Relaxed structures from a DFT study of Si(OEt)4 adsorbed on Ge(100)-(2×1), with one H on each dimer atom

They can include metastable forms and reference structures, such as a clean host or a free molecule. Learned potentials proposed many of the starting structures, and made any amorphous part.

A slab (C8Ge56H44O4Si), relaxed in r2SCAN+rVV10 with the first 32 atoms held:
113
Lattice="11.3135 0 0 0 11.3135 0 0 0 35" pbc="T T F"
H 3.677 0.849 5.007
H 9.331 0.846 5
H 4.808 1.98 5.007
H 10.467 1.982 5
H 0.846 3.674 5
H 6.505 3.677 5.007
H 1.982 4.811 5
H 7.637 4.808 5.007
H 3.674 6.503 5
H 9.334 6.505 5.007
H 4.811 7.639 5
H 10.465 7.637 5.007
H 0.849 9.334 5.007
H 6.503 9.331 5
H 1.98 10.465 5.007
H 7.639 10.467 5
Ge 2.828 0 5.937
Ge 8.485 0 5.937
Ge 0 2.828 5.937
Ge 5.657 2.828 5.937
Ge 2.828 5.657 5.937
Ge 8.485 5.657 5.937
Ge 0 8.485 5.937
Ge 5.657 8.485 5.937
Ge 1.414 1.414 7.352
Ge 7.071 1.414 7.352
Ge 4.243 4.243 7.352
Ge 9.899 4.243 7.352
Ge 1.414 7.071 7.352
Ge 7.071 7.071 7.352
Ge 4.243 9.899 7.352
Ge 9.899 9.899 7.352
Ge 11.292 0.023 8.758
Ge 2.805 2.849 8.757
Ge 8.507 2.807 8.759
Ge 0.022 5.634 8.757
Ge 5.636 5.68 8.759
Ge 2.851 8.463 8.759
Ge 8.462 8.506 8.758
Ge 5.679 11.289 8.757
Ge 4.241 1.41 10.08
Ge 7.073 4.246 10.085
Ge 9.899 7.07 10.081
Ge 1.417 9.902 10.084
Ge 9.9 1.415 10.254
Ge 1.414 4.242 10.252
Ge 4.245 7.073 10.256
Ge 7.07 9.897 10.254
Ge 5.651 2.829 11.435
Ge 8.489 5.659 11.45
Ge 11.311 8.489 11.438
Ge 2.833 11.31 11.451
Ge 0.001 2.83 11.714
Ge 2.83 5.656 11.71
Ge 5.66 8.484 11.722
Ge 8.485 11.311 11.71
Ge 1.498 1.332 13.001
Ge 6.985 1.498 12.985
Ge 4.329 4.162 12.997
Ge 9.819 4.324 13.01
Ge 7.159 6.988 13.01
Ge 1.33 7.156 12.988
Ge 9.979 9.814 13.001
Ge 4.164 9.981 13.019
Ge 5.131 0.544 14.263
Ge 3.358 2.303 14.26
Ge 7.946 3.353 14.251
Ge 6.188 5.126 14.259
Ge 10.787 6.196 14.256
Ge 9.017 7.958 14.275
Ge 2.286 9.014 14.259
Ge 0.527 10.785 14.258
H 5.532 0.191 15.706
H 2.972 2.68 15.702
H 8.317 2.94 15.687
H 5.802 5.485 15.696
H 11.203 5.831 15.692
H 8.648 8.339 15.717
H 2.633 8.621 15.705
H 0.151 11.16 15.702
H 6.007 8.791 15.977
H 4.826 7.606 16.554
H 8.213 5.177 16.793
H 5.331 3.111 16.859
C 5.582 8.331 16.876
H 10.407 4.086 17.241
H 4.178 9.918 17.245
H 9.37 6.35 17.428
O 6.654 7.647 17.525
C 8.803 5.447 17.679
C 4.969 9.383 17.775
C 5.587 3.098 17.921
H 6.673 3.161 18.014
C 9.728 4.318 18.064
O 5.304 5.497 18.051
H 5.725 10.107 18.086
H 5.258 2.145 18.34
H 9.159 3.418 18.304
H 3.833 4.183 18.555
C 4.921 4.253 18.639
Si 6.486 6.457 18.619
H 4.539 8.926 18.668
O 7.937 5.739 18.775
H 10.321 4.593 18.938
H 5.172 4.247 19.706
H 7.992 8.822 19.812
O 6.053 6.914 20.116
H 6.591 9.505 20.65
C 7.436 8.822 20.752
C 6.957 7.428 21.097
H 7.806 6.745 21.199
H 8.094 9.198 21.538
H 6.41 7.432 22.042

A slab (C8Ge56H44O4Si), relaxed in r2SCAN+rVV10 with the first 32 atoms held:
113
Lattice="11.3135 0 0 0 11.3135 0 0 0 35" pbc="T T F"
H 3.677 0.849 5.007
H 9.331 0.846 5
H 4.808 1.98 5.007
H 10.467 1.982 5
H 0.846 3.674 5
H 6.505 3.677 5.007
H 1.982 4.811 5
H 7.637 4.808 5.007
H 3.674 6.503 5
H 9.334 6.505 5.007
H 4.811 7.639 5
H 10.465 7.637 5.007
H 0.849 9.334 5.007
H 6.503 9.331 5
H 1.98 10.465 5.007
H 7.639 10.467 5
Ge 2.828 0 5.937
Ge 8.485 0 5.937
Ge 0 2.828 5.937
Ge 5.657 2.828 5.937
Ge 2.828 5.657 5.937
Ge 8.485 5.657 5.937
Ge 0 8.485 5.937
Ge 5.657 8.485 5.937
Ge 1.414 1.414 7.352
Ge 7.071 1.414 7.352
Ge 4.243 4.243 7.352
Ge 9.899 4.243 7.352
Ge 1.414 7.071 7.352
Ge 7.071 7.071 7.352
Ge 4.243 9.899 7.352
Ge 9.899 9.899 7.352
Ge 11.29 0.023 8.758
Ge 8.506 2.808 8.757
Ge 2.805 2.853 8.758
Ge 0.022 5.635 8.758
Ge 5.633 5.679 8.758
Ge 2.85 8.461 8.757
Ge 8.464 8.507 8.759
Ge 5.678 11.292 8.757
Ge 4.242 1.415 10.081
Ge 7.068 4.242 10.084
Ge 9.901 7.071 10.085
Ge 1.413 9.897 10.079
Ge 9.9 1.419 10.252
Ge 1.413 4.245 10.257
Ge 4.237 7.066 10.255
Ge 7.07 9.901 10.252
Ge 5.652 2.829 11.446
Ge 8.484 5.657 11.442
Ge 0.004 8.485 11.447
Ge 2.826 11.312 11.437
Ge 8.485 0.006 11.707
Ge -0.001 2.832 11.718
Ge 2.824 5.654 11.725
Ge 5.652 8.483 11.704
Ge 1.501 1.331 12.996
Ge 6.989 1.499 12.999
Ge 4.322 4.153 13.013
Ge 9.811 4.33 13.008
Ge 7.142 6.986 12.99
Ge 1.33 7.157 13.018
Ge 9.982 9.826 12.993
Ge 4.157 9.979 12.991
Ge 8.994 7.974 14.242
Ge 5.133 0.518 14.251
Ge 3.366 2.276 14.264
Ge 7.945 3.364 14.265
Ge 6.179 5.132 14.263
Ge 10.757 6.21 14.261
Ge 2.299 9.027 14.266
Ge 0.529 10.788 14.258
H 5.517 0.119 15.686
H 2.979 2.612 15.71
H 8.338 2.972 15.7
H 5.787 5.546 15.684
H 11.097 5.861 15.718
H 8.618 8.366 15.683
H 2.688 8.672 15.712
H 0.15 11.169 15.7
H 3.273 4.958 15.95
H 2.298 6.362 16.403
H 1.041 4.222 16.722
C 2.79 5.467 16.793
H 6.377 2.144 17.188
H 7.764 4.894 17.206
H 8.773 6.349 17.198
H 6.351 6.963 17.377
C 1.782 4.551 17.453
H 4.082 1.214 17.568
O 5.104 3.682 17.582
O 3.797 5.924 17.698
C 8.09 5.748 17.803
H 2.267 3.663 17.863
C 5.756 2.486 18.021
C 6.901 6.575 18.242
H 1.263 5.066 18.264
C 4.746 1.428 18.407
Si 4.756 4.935 18.563
H 5.255 0.503 18.685
H 8.636 5.373 18.671
H 7.226 7.432 18.837
H 6.424 2.709 18.862
O 6.03 5.804 19.069
H 4.145 1.766 19.252
O 4.095 4.319 19.914
H 2.932 6.752 20.321
H 1.85 5.461 20.865
C 3.943 5.032 21.143
C 2.775 5.994 21.09
H 4.872 5.562 21.372
H 3.784 4.277 21.917
H 2.659 6.497 22.052

A slab (C8Ge56H44O4Si), relaxed in r2SCAN+rVV10 with the first 32 atoms held:
113
Lattice="11.3135 0 0 0 11.3135 0 0 0 35" pbc="T T F"
H 3.677 0.849 5.007
H 9.331 0.846 5
H 4.808 1.98 5.007
H 10.467 1.982 5
H 0.846 3.674 5
H 6.505 3.677 5.007
H 1.982 4.811 5
H 7.637 4.808 5.007
H 3.674 6.503 5
H 9.334 6.505 5.007
H 4.811 7.639 5
H 10.465 7.637 5.007
H 0.849 9.334 5.007
H 6.503 9.331 5
H 1.98 10.465 5.007
H 7.639 10.467 5
Ge 2.828 0 5.937
Ge 8.485 0 5.937
Ge 0 2.828 5.937
Ge 5.657 2.828 5.937
Ge 2.828 5.657 5.937
Ge 8.485 5.657 5.937
Ge 0 8.485 5.937
Ge 5.657 8.485 5.937
Ge 1.414 1.414 7.352
Ge 7.071 1.414 7.352
Ge 4.243 4.243 7.352
Ge 9.899 4.243 7.352
Ge 1.414 7.071 7.352
Ge 7.071 7.071 7.352
Ge 4.243 9.899 7.352
Ge 9.899 9.899 7.352
Ge 11.292 0.023 8.759
Ge 2.806 2.849 8.757
Ge 8.508 2.807 8.759
Ge 0.022 5.633 8.757
Ge 5.636 5.679 8.759
Ge 2.849 8.465 8.759
Ge 8.462 8.507 8.757
Ge 5.679 11.291 8.757
Ge 4.242 1.413 10.082
Ge 7.072 4.242 10.085
Ge 9.896 7.069 10.079
Ge 1.415 9.904 10.086
Ge 9.901 1.416 10.257
Ge 1.411 4.237 10.252
Ge 4.242 7.071 10.252
Ge 7.072 9.901 10.252
Ge 5.654 2.827 11.443
Ge 8.489 5.655 11.448
Ge 11.306 8.488 11.436
Ge 2.83 0.004 11.451
Ge 8.486 0.002 11.713
Ge 0.002 2.826 11.723
Ge 2.827 5.65 11.704
Ge 5.657 8.488 11.709
Ge 1.5 1.331 13.017
Ge 6.987 1.496 13
Ge 4.319 4.156 12.998
Ge 9.818 4.324 13.015
Ge 7.151 6.992 12.996
Ge 1.328 7.149 12.978
Ge 9.984 9.821 13.002
Ge 4.163 9.98 13.005
Ge 2.296 8.998 14.241
Ge 5.127 0.534 14.263
Ge 3.362 2.3 14.275
Ge 7.936 3.368 14.254
Ge 6.177 5.134 14.251
Ge 10.782 6.202 14.253
Ge 9.013 7.959 14.255
Ge 0.543 10.768 14.256
H 5.516 0.162 15.706
H 3.01 2.68 15.72
H 8.277 2.995 15.704
H 5.804 5.508 15.697
H 11.168 5.865 15.702
H 8.639 8.32 15.705
H 2.661 8.588 15.677
H 0.193 11.123 15.701
H 9.449 0.824 16.283
H 8.231 10.852 16.331
H 0.775 3.809 16.405
H 2.841 11.038 16.513
C 8.817 0.228 16.945
O 0.724 1.976 17.263
H 9.76 3.436 17.258
C 0.597 3.393 17.4
H 10.339 10.082 17.429
H 8.13 0.902 17.46
C 2.843 11.074 17.611
H 4.708 10.021 17.787
H 3.244 0.741 17.897
C 10.549 3.806 17.915
H 3.272 8.992 17.921
C 9.66 10.773 17.941
H 10.478 4.895 17.956
H 1.386 3.76 18.065
O 1.498 10.929 18.068
C 3.692 9.964 18.183
Si 0.59 0.904 18.479
H 9.025 10.181 18.605
O 10.408 0.347 18.772
H 10.377 3.414 18.919
H 3.737 10.037 19.27
O 1.084 1.675 19.82
H 1.363 10.485 20.896
C 0.817 1.245 21.155
H 11.06 1.044 21.263
H 2.694 0.22 21.41
C 1.628 0.022 21.528
H 1.071 2.086 21.804
H 1.44 11.062 22.568

The free adsorbate (C8H20O4Si), relaxed in r2SCAN+rVV10:
33
C8H20O4Si
Si -0.21 0.05 -0.103
C 3.221 -1.847 -0.635
C 1.983 -1.126 -1.111
O 1.225 -0.706 0.025
H 2.95 -2.723 -0.043
H 3.831 -1.189 -0.015
H 3.82 -2.175 -1.486
H 1.369 -1.786 -1.735
H 2.247 -0.25 -1.712
C -1.753 2.967 -0.806
C -1.04 2.028 -1.755
O 0.008 1.311 -1.102
H -2.519 3.532 -1.341
H -2.235 2.412 0.001
H -1.048 3.672 -0.363
H -1.745 1.317 -2.198
H -0.569 2.586 -2.568
C -1.204 -3.217 -0.288
C -2.019 -1.954 -0.107
O -1.403 -0.841 -0.755
H -1.067 -3.434 -1.348
H -0.221 -3.111 0.174
H -1.711 -4.066 0.175
H -3.008 -2.067 -0.557
H -2.158 -1.729 0.956
C 0.647 2.279 2.273
C 0.225 0.837 2.452
O -0.66 0.412 1.415
H -0.225 2.933 2.247
H 1.289 2.589 3.1
H 1.201 2.409 1.341
H 1.099 0.179 2.476
H -0.32 0.71 3.391
